Relaxed crystal structures

Ca4TeS3 (C2/m), relaxed in r2SCAN+rVV10:
{"group": "C2/m", "cell": {"a": 13.692, "b": 4.127, "c": 7.191, "beta": 100.09}, "sites": [["Ca", "4i", 0.1264, 0, 0.3919], ["Ca", "4i", 0.364, 0, 0.1387], ["Te", "2a", 0, 0, 0], ["S", "4i", 0.2533, 0, 0.7461], ["S", "2d", 0, 0.5, 0.5]]}

Ca4TeS3 (P21/m), relaxed in r2SCAN+rVV10:
{"group": "P2_1/m", "cell": {"a": 14.305, "b": 4.125, "c": 7.176, "beta": 109.5}, "sites": [["Ca", "2e", 0.2601, 0.25, 0.7465], ["Ca", "2e", 0.4975, 0.25, 0.2426], ["Ca", "2e", 0.7353, 0.25, 0.7286], ["Ca", "2e", 0.008, 0.25, 0.2834], ["Te", "2e", 0.1275, 0.25, -0.0001], ["S", "2e", 0.3829, 0.25, 0.5075], ["S", "2e", 0.6206, 0.25, -0.0006], ["S", "2e", 0.867, 0.25, 0.4921]]}

Sr3TeS2 (P-3m1), relaxed in r2SCAN+rVV10:
{"group": "P-3m1", "cell": {"a": 4.397, "c": 10.838}, "sites": [["Sr", "2d", "1/3", "2/3", 0.1883], ["Sr", "1b", 0, 0, 0.5], ["Te", "1a", 0, 0, 0], ["S", "2d", "1/3", "2/3", 0.656]]}

Ca2TeSe (Pmmn), relaxed in r2SCAN+rVV10:
{"group": "Pmmn", "origin": 2, "cell": {"a": 4.315, "b": 6.155, "c": 8.688}, "sites": [["Ca", "2b", 0.25, 0.75, 0.1412], ["Ca", "2b", 0.25, 0.75, 0.6115], ["Te", "2a", 0.25, 0.25, 0.1266], ["Se", "2a", 0.25, 0.25, 0.6209]]}

Ca3TeSe2 (Pmmn), relaxed in r2SCAN+rVV10:
{"group": "Pmmn", "origin": 2, "cell": {"a": 4.265, "b": 6.079, "c": 12.875}, "sites": [["Ca", "2b", 0.25, 0.75, 0.0971], ["Ca", "2b", 0.25, 0.75, 0.7371], ["Ca", "2b", 0.25, 0.75, 0.4182], ["Te", "2a", 0.25, 0.25, 0.0853], ["Se", "2a", 0.25, 0.25, 0.7414], ["Se", "2a", 0.25, 0.25, 0.4211]]}

Ca3TeSe2 (P-3m1), relaxed in r2SCAN+rVV10:
{"group": "P-3m1", "cell": {"a": 4.276, "c": 10.509}, "sites": [["Ca", "2d", "1/3", "2/3", 0.1814], ["Ca", "1b", 0, 0, 0.5], ["Te", "1a", 0, 0, 0], ["Se", "2d", "1/3", "2/3", 0.6595]]}

Ca3TeSe2 (P63/mmc), relaxed in r2SCAN+rVV10:
{"group": "P6_3/mmc", "cell": {"a": 4.265, "c": 21.182}, "sites": [["Ca", "2a", 0, 0, 0], ["Ca", "4f", "1/3", "2/3", 0.1582], ["Te", "2b", 0, 0, 0.25], ["Se", "4f", "1/3", "2/3", 0.9207]]}
